Relaxed surfaces of Sr7Ca4Re2W2O24 (I41/a)

Miller indices refer to the conventional cell with roughly a = 11.4 Å, c = 16.0 Å. A slab's termination, or an adsorbate's site, needn't be the most stable one. Unless it was free, the lattice is the bulk crystal's, which may come from another functional.

A (101) slab (16 Ca, 96 O, 8 Re, 28 Sr and 8 W atoms), relaxed in r2SCAN with the first 89 atoms held:
156
Lattice="11.4236 0 0 5.7118 10.0065 0 0 0 33.9091" pbc="T T F"
Ca 5.229 7.402 11.969
O 10.694 9.754 12.009
O 16.182 9.674 12.116
Ca 3.049 2.234 12.206
Sr 6.167 3.443 12.299
Sr 11.292 3.976 12.275
O 3.972 4.531 12.326
O 13.064 5.81 12.298
O 8.7 3.916 12.366
O 1.483 0.654 12.518
Sr 8.568 8.535 12.521
O 7.174 6.015 12.739
O 9.86 6.284 12.778
O 7.195 1.184 12.886
O 10.694 1.977 13.559
W 5.712 0.225 13.7
W 11.424 0.225 13.7
O 4.758 1.905 13.672
O 13.297 3.565 13.705
Re 8.568 5.229 13.7
W 14.28 5.229 13.7
O 15.262 6.892 13.695
O 12.377 8.552 13.729
O 6.442 8.48 13.842
O 9.941 9.273 14.514
O 7.276 4.174 14.623
O 9.962 4.443 14.662
Sr 8.568 1.922 14.88
O 15.652 9.803 14.883
O 8.435 6.542 15.035
O 4.072 4.647 15.102
O 13.163 5.927 15.074
Sr 5.844 6.482 15.125
Sr 10.969 7.014 15.102
Ca 14.086 8.224 15.195
O 0.953 0.784 15.285
O 6.442 0.703 15.392
Ca 11.906 3.055 15.432
Ca 5.229 2.834 15.75
Ca 8.374 9.531 16.103
O 3.838 1.393 16.829
O 9.86 2.466 17.08
O 4.352 7.43 17.136
Sr 10.969 0.033 17.205
Sr 8.568 5.285 17.218
Sr 14.28 5.295 17.225
O 11.077 5.537 17.231
O 12.662 7.688 17.19
O 7.174 2.596 17.318
O 6.95 7.847 17.301
O 13.064 3.08 17.357
O 6.058 5.385 17.449
O 10.064 7.988 17.523
O 8.435 0.26 17.624
Sr 5.844 0.196 17.712
O 1.74 0.437 18.214
W 2.856 1.968 18.39
Re 8.568 1.968 18.39
Re 5.712 6.972 18.39
Re 11.424 6.972 18.39
O 3.972 3.499 18.566
Sr 11.292 3.741 19.068
O 8.7 3.677 19.156
O 12.784 5.955 19.257
O 5.365 8.558 19.332
O 4.072 0.857 19.424
O 9.962 1.341 19.462
O 4.474 6.096 19.48
O 11.77 8.407 19.549
Sr 6.167 3.904 19.575
O 10.186 6.255 19.59
O 7.072 6.513 19.645
Sr 8.568 8.648 19.556
Sr 14.28 8.658 19.563
O 7.276 1.471 19.701
O 1.873 2.543 19.951
Ca 3.049 4.412 20.677
Ca 11.906 1.102 21.031
Ca 5.229 0.881 21.348
O 10.694 3.234 21.389
O 4.758 3.153 21.495
Ca 8.761 5.719 21.586
Sr 11.879 6.929 21.678
O 14.412 7.401 21.745
Sr 5.58 7.462 21.655
O 9.684 8.016 21.706
O 7.352 9.296 21.678
Sr 8.568 2.014 21.9
O 7.195 4.14 21.898
O 7.134 3.906 7.804
O 9.885 8.854 7.755
O 13.393 9.269 7.846
O 5.331 1.972 7.879
O 10.157 3.99 7.859
Sr 8.733 1.891 7.982
O 7.045 8.857 7.966
Sr 11.083 6.585 8.059
O 11.834 1.945 8.155
Sr 2.899 2.317 8.243
O 12.794 4.437 8.166
O 4.485 4.44 8.288
Sr 5.987 6.573 8.34
O 8.47 6.688 8.268
Re 5.859 3.378 8.941
Re 8.54 8.472 8.874
Re 11.449 3.515 9.019
O 9.608 0.093 9.378
W 14.138 8.639 9.356
O 12.93 7.166 9.46
O 2.914 0.181 9.641
Sr 5.452 0.279 9.688
O 15.549 7.419 9.707
O 7.177 2.268 9.861
O 6.25 4.83 10.137
O 11.076 5.083 10.062
O 9.882 7.822 10.142
Sr 0.481 0.396 10.174
O 10.32 2.598 10.213
Sr 14.252 5.186 10.151
O 4.624 2.644 10.282
O 12.91 3.028 10.357
Sr 8.616 5.535 10.4
O 7.253 7.905 10.371
O 13.256 9.322 10.787
Ca 8.831 1.196 11.375
Ca 11.83 7.566 11.57
O 12.842 9.526 22.219
O 15.562 9.765 22.221
O 12.883 4.647 22.278
O 4.708 5.406 22.557
O 3.946 0.344 23.079
O 12.294 1.986 23.093
W 11.422 3.717 23.087
W 5.628 3.853 23.067
O 10.389 5.332 23.061
O 7.612 7.073 23.071
W 8.575 8.71 23.068
Re 14.283 8.665 23.144
O 6.521 2.168 23.556
O 9.945 2.729 23.957
O 12.941 7.603 24
Sr 14.35 5.477 24.118
O 15.655 7.875 24.07
Ca 2.709 1.759 24.172
O 4.163 3.378 24.231
Sr 10.899 0.436 24.364
Sr 11.644 9.858 24.386
O 6.44 4.801 24.51
O 9.743 8.069 24.481
O 7.464 9.514 24.471
O 14.135 9.963 24.476
O 12.183 4.25 24.768
Ca 8.175 3.536 25.034
Ca 10.709 6.087 25.124
Ca 7.404 6.699 25.213
O 8.887 5.357 25.979

A (101) slab (16 Ca, 96 O, 8 Re, 28 Sr and 8 W atoms), relaxed in r2SCAN with the first 79 atoms held:
156
Lattice="11.4236 0 0 5.7118 10.0065 0 0 0 33.8061" pbc="T T F"
Ca 8.374 9.531 12.152
O 3.838 1.393 12.879
O 9.86 2.466 13.129
O 4.352 7.43 13.185
O 12.662 7.688 13.24
Sr 10.969 0.033 13.254
Sr 8.568 5.285 13.267
Sr 14.28 5.295 13.274
O 11.077 5.537 13.28
O 6.95 7.847 13.35
O 7.174 2.596 13.368
O 13.064 3.08 13.406
O 6.058 5.385 13.498
O 10.064 7.988 13.573
O 8.435 0.26 13.674
Sr 5.844 0.196 13.761
O 1.74 0.437 14.264
W 2.856 1.968 14.439
Re 8.568 1.968 14.439
Re 5.712 6.972 14.439
Re 11.424 6.972 14.439
O 3.972 3.499 14.615
Sr 11.292 3.741 15.117
O 8.7 3.677 15.205
O 12.784 5.955 15.306
O 5.365 8.558 15.381
O 4.072 0.857 15.473
O 9.962 1.341 15.511
O 4.474 6.096 15.529
Sr 6.167 3.904 15.625
O 10.186 6.255 15.639
O 11.77 8.407 15.599
Sr 8.568 8.648 15.605
Sr 14.28 8.658 15.612
O 7.276 1.471 15.75
O 7.072 6.513 15.694
O 1.873 2.543 16
Ca 3.049 4.412 16.726
Ca 11.906 1.102 17.08
Ca 5.229 0.881 17.398
O 10.694 3.234 17.438
O 4.758 3.153 17.545
Ca 8.761 5.719 17.635
Sr 11.879 6.929 17.728
Sr 5.58 7.462 17.704
O 7.352 9.296 17.727
O 14.412 7.401 17.795
O 9.684 8.016 17.755
Sr 8.568 2.014 17.95
O 7.195 4.14 17.947
O 12.885 9.501 18.168
O 15.571 9.77 18.207
O 12.907 4.67 18.315
O 4.982 5.463 18.988
O 3.838 0.371 19.124
W 5.712 3.711 19.129
W 11.424 3.711 19.129
O 10.47 5.391 19.101
O 7.585 7.051 19.134
W 8.568 8.714 19.129
Re 14.28 8.714 19.129
O 12.377 2.031 19.158
O 6.442 1.959 19.271
O 9.941 2.752 19.943
O 12.988 7.659 20.052
O 15.674 7.928 20.091
O 4.229 3.282 20.312
Sr 14.28 5.408 20.309
O 8.435 0.021 20.464
Sr 10.969 0.493 20.531
O 9.783 8.133 20.531
O 7.452 9.413 20.503
Ca 2.662 1.703 20.624
Sr 11.556 9.967 20.554
O 6.665 4.27 20.714
O 12.153 4.189 20.821
Ca 6.194 6.541 20.861
Ca 10.941 6.32 21.179
Ca 8.374 3.01 21.532
Ca 11.936 7.638 8.018
O 10.799 9.566 8.025
O 16.143 9.538 8.191
O 8.777 4.05 8.346
O 13.1 5.801 8.328
Ca 5.099 7.328 8.32
Sr 6.171 3.553 8.394
Sr 11.365 3.985 8.405
O 4.286 5.09 8.444
O 1.488 0.649 8.616
O 7.255 6.18 8.649
Sr 8.519 8.585 8.687
O 7.142 1.247 8.799
O 9.994 6.431 8.774
W 11.332 0.225 9.601
W 5.791 0.333 9.63
O 10.756 2.038 9.609
Re 8.623 5.342 9.616
O 4.911 2.068 9.741
W 14.318 5.337 9.755
O 13.262 3.709 9.869
O 12.355 8.601 9.894
O 15.198 7.06 9.988
O 6.394 8.492 9.957
Ca 2.775 1.733 10.073
O 9.768 9.617 10.441
O 7.316 4.295 10.56
O 10.016 4.564 10.622
Sr 8.589 1.954 10.764
O 15.662 9.924 10.948
O 8.476 6.642 10.988
O 4.065 4.593 11.125
O 13.203 6.045 11.116
Sr 5.868 6.502 11.247
Sr 10.978 7.049 11.226
O 1.048 0.869 11.304
O 6.496 0.687 11.379
Ca 14.067 8.385 11.433
Ca 11.719 3.112 11.613
Ca 5.358 2.911 11.92
O 9.579 4.946 22.353
O 4.147 6.005 22.414
Sr 14.266 8.395 22.434
O 4.259 0.927 22.483
O 1.151 1.185 22.605
Sr 5.231 3.561 22.627
Sr 8.573 8.741 22.584
O 6.885 1.32 22.685
O 12.906 6.169 22.699
O 5.241 9.065 22.708
O 7.353 6.563 22.797
O 11.649 8.858 22.812
O 10.029 1.635 22.974
O 2.717 3.767 23.007
Sr 11.532 3.706 23.24
O 7.441 3.897 23.574
Re 5.689 0.461 23.816
Re 11.28 0.491 23.895
W 8.538 5.378 23.949
Re 14.283 5.411 23.892
O 9.703 6.967 24.155
Sr 5.559 7.096 24.37
Sr 2.814 1.736 24.496
O 14.451 7.169 24.539
O 5.315 2.026 24.664
O 6.964 9.344 24.662
O 4.317 4.892 24.777
Sr 11.949 7.377 24.769
O 9.966 9.639 24.802
Sr 8.423 2.071 24.872
O 9.968 0.005 24.994
O 11.865 1.832 24.995
O 9.617 4.266 24.953
O 12.965 5.021 25.044
O 12.625 9.902 25.008
O 7.568 6.148 25.418
Ca 8.545 8.093 25.675

A (110) slab (16 Ca, 96 O, 8 Re, 28 Sr and 8 W atoms), relaxed in r2SCAN with the first 75 atoms held:
156
Lattice="11.5219 0 0 0.1958 11.5203 0 0 0 31.4917" pbc="T T F"
O 8.414 2.676 12.245
Sr 6.048 8.196 12.161
O 8.78 8.787 12.231
O 3.292 2.972 12.278
Sr 5.819 2.889 12.389
Sr 8.739 5.76 12.389
Sr 11.66 8.631 12.389
O 5.859 0.361 12.501
O 5.65 5.488 12.534
O 0.244 5.749 12.548
Sr 11.129 3.027 12.618
Sr 2.987 5.449 12.804
O 0.958 0.97 13.04
O 10.558 10.763 13.104
Ca 3.452 9.344 13.931
O 7.277 6.942 14.07
O 5.904 9.638 14.136
Ca 2.697 1.981 14.204
O 1.303 9.933 14.22
O 10.07 4.712 14.258
O 4.623 7.155 14.298
W 0 0 14.409
O 3.829 0.021 14.429
W 5.761 0 14.409
Re 0.098 5.76 14.409
Re 5.859 5.76 14.409
O 10.547 7.335 14.361
O 7.888 11.5 14.388
O 1.17 4.185 14.457
O 7.095 4.365 14.519
O 10.414 1.587 14.598
O 1.647 6.809 14.56
Ca 9.021 9.539 14.613
O 5.814 1.882 14.682
O 4.441 4.578 14.748
Ca 8.266 2.176 14.887
O 1.16 0.757 15.714
O 10.76 10.55 15.778
Sr 8.73 6.072 16.013
Sr 0.589 8.493 16.2
O 11.473 5.771 16.27
O 6.067 6.033 16.284
O 5.859 11.159 16.317
Sr 0.058 2.889 16.428
Sr 2.978 5.76 16.428
Sr 5.899 8.631 16.428
O 8.426 8.549 16.539
O 2.938 2.734 16.586
O 3.303 8.844 16.573
Sr 5.67 3.325 16.657
Sr 3.387 11.506 16.843
O 7.704 1.939 17.079
O 9.467 4.027 17.142
Ca 11.007 11.108 17.969
O 1.821 7.243 18.109
Ca 6.664 0.217 18.243
O 10.671 8.661 18.174
O 10.258 1.746 18.259
O 4.004 4.412 18.297
O 1.653 9.9 18.337
Re 2.929 2.88 18.448
W 8.69 2.88 18.448
O 1.373 3.979 18.399
O 8.776 6.708 18.427
Re 3.027 8.64 18.448
W 8.788 8.64 18.448
O 4.486 1.781 18.496
O 8.8 10.572 18.468
O 1.855 1.349 18.599
O 7.122 4.015 18.637
O 4.401 7.381 18.558
Ca 10.717 5.543 18.652
O 6.905 8.619 18.721
O 4.233 10.038 18.786
Ca 6.57 6.172 18.926
Sr 3.083 0.415 8.005
O 5.653 0.507 8.021
O 6.356 5.716 8.134
Sr 6.181 2.861 8.245
O 11.154 5.153 8.265
O 0.65 0.248 8.37
Sr 11.548 2.767 8.426
O 2.675 2.837 8.453
O 8.841 2.986 8.506
Sr 5.906 8.102 8.458
O 8.494 8.541 8.484
Sr 7.976 11.259 8.49
Sr 8.823 5.662 8.62
Sr 0.259 9.492 8.68
O 1.941 7.763 9.135
O 3.884 9.735 9.082
Ca 0.861 5.878 9.94
O 7.448 1.485 10.122
O 4.864 3.108 10.122
Ca 5.303 5.36 10.087
O 9.74 10.196 10.102
O 3.073 1.038 10.348
W 2.954 2.98 10.297
O 4.561 7.453 10.286
O 10.312 7.608 10.314
Re 8.784 8.627 10.342
O 7.141 9.759 10.349
Re 8.718 2.88 10.369
O 7.371 4.165 10.41
O 2.924 4.889 10.393
W 3.019 8.626 10.416
O 7.668 7.116 10.523
Ca 5.112 11.248 10.539
O 10.11 1.673 10.561
O 1.077 2.914 10.621
O 9.902 4.3 10.679
O 1.48 9.82 10.686
Ca 0.881 0.498 10.758
O 2.326 7.593 11.846
O 4.051 9.618 11.76
Sr 8.347 0.045 11.968
O 7.91 1.733 19.788
O 9.697 3.866 19.838
Sr 0.154 2.488 20.13
Sr 2.97 5.796 20.166
O 2.756 8.427 20.332
Sr 0.25 8.769 20.31
O 2.861 3.011 20.35
O 0.414 6.201 20.43
O 9.186 8.707 20.407
Sr 2.993 0.101 20.512
Sr 5.747 2.685 20.618
Sr 5.488 8.751 20.617
O 11.244 11.188 20.564
O 6.144 11.453 20.792
Sr 8.747 11.198 20.903
O 6.859 6.716 21.156
O 4.451 6.951 21.935
Ca 9.261 3.725 22.044
O 7.057 4.262 22.02
O 4.473 4.389 22.028
O 1.552 10.34 22.025
O 10.254 1.419 22.109
O 0.185 4.029 22.172
W 0.198 5.942 22.205
Re 0.074 0.13 22.304
O 4.479 1.101 22.332
O 1.367 1.383 22.345
Ca 8.524 7.727 22.267
W 5.821 5.651 22.359
O 7.065 9.844 22.399
Ca 2.489 3.448 22.613
O 9.909 5.897 22.647
O 0.326 7.744 22.633
Re 5.736 11.159 22.646
Ca 2.663 8.209 22.691
O 1.956 5.761 22.815
O 4.402 9.983 22.762
O 11.117 10.945 23.709
O 6.229 6.109 23.979
O 6.261 0.26 24.067
